Relaxed structures from a DFT study of the gas-phase protolysis Mo(CH2CHCH2)Cp(CO)2 + N2H4 → Mo(CH2CHCH2)(NH2NH)(CO)2 + CpH

They can include metastable forms and fragments. Learned potentials proposed many of the starting structures.

A free molecule (5 C, 8 H, 1 Mo, 2 N and 2 O atoms, singlet), relaxed in ωB97X-D3(BJ):
18
pbc="F F F"
Mo 0.25 -0.152 -0.347
C 0.014 2.042 0.189
H -0.834 2.527 -0.305
H 0.936 2.633 0.188
C -0.226 1.182 1.3
H 0.528 1.065 2.088
C -1.352 0.319 1.237
H -1.473 -0.436 2.02
H -2.288 0.692 0.812
C -1.427 -0.84 -0.99
O -2.424 -1.254 -1.412
C 0.125 0.833 -2.034
O 0.001 1.401 -3.03
N 1.789 -1.336 -0.67
H 2.203 -2.002 -1.309
N 1.307 -1.919 0.539
H 0.88 -2.833 0.439
H 1.992 -1.923 1.285

The products' complex (10 C, 14 H, 1 Mo, 2 N and 2 O atoms, singlet), relaxed in ωB97X-D3(BJ):
29
pbc="F F F"
Mo -0.172 0.405 -0.757
C -0.759 2.587 -0.076
H -1.103 3.129 -0.961
H -1.369 2.743 0.819
C 0.619 2.33 0.104
H 0.998 2.192 1.12
C 1.444 2.042 -1.004
H 2.465 1.699 -0.808
H 1.312 2.584 -1.944
C -0.418 -0.147 1.707
H -0.849 0.811 2
C 0.906 -0.397 1.413
H 1.725 0.32 1.438
C 1.16 -1.878 1.487
H 1.888 -2.097 2.29
C -0.2 -2.444 1.805
H -0.41 -3.511 1.915
C -1.096 -1.442 1.925
H -2.161 -1.545 2.147
C -2.151 0.592 -0.666
O -3.296 0.699 -0.718
C -0.437 0.892 -2.608
O -0.589 1.186 -3.717
N -0.27 -1.674 -1.181
H -0.327 -2.357 -0.432
H -0.781 -1.989 -1.996
N 1.063 -1.226 -1.42
H 1.201 -1.241 -2.426
H 1.605 -2.262 0.547
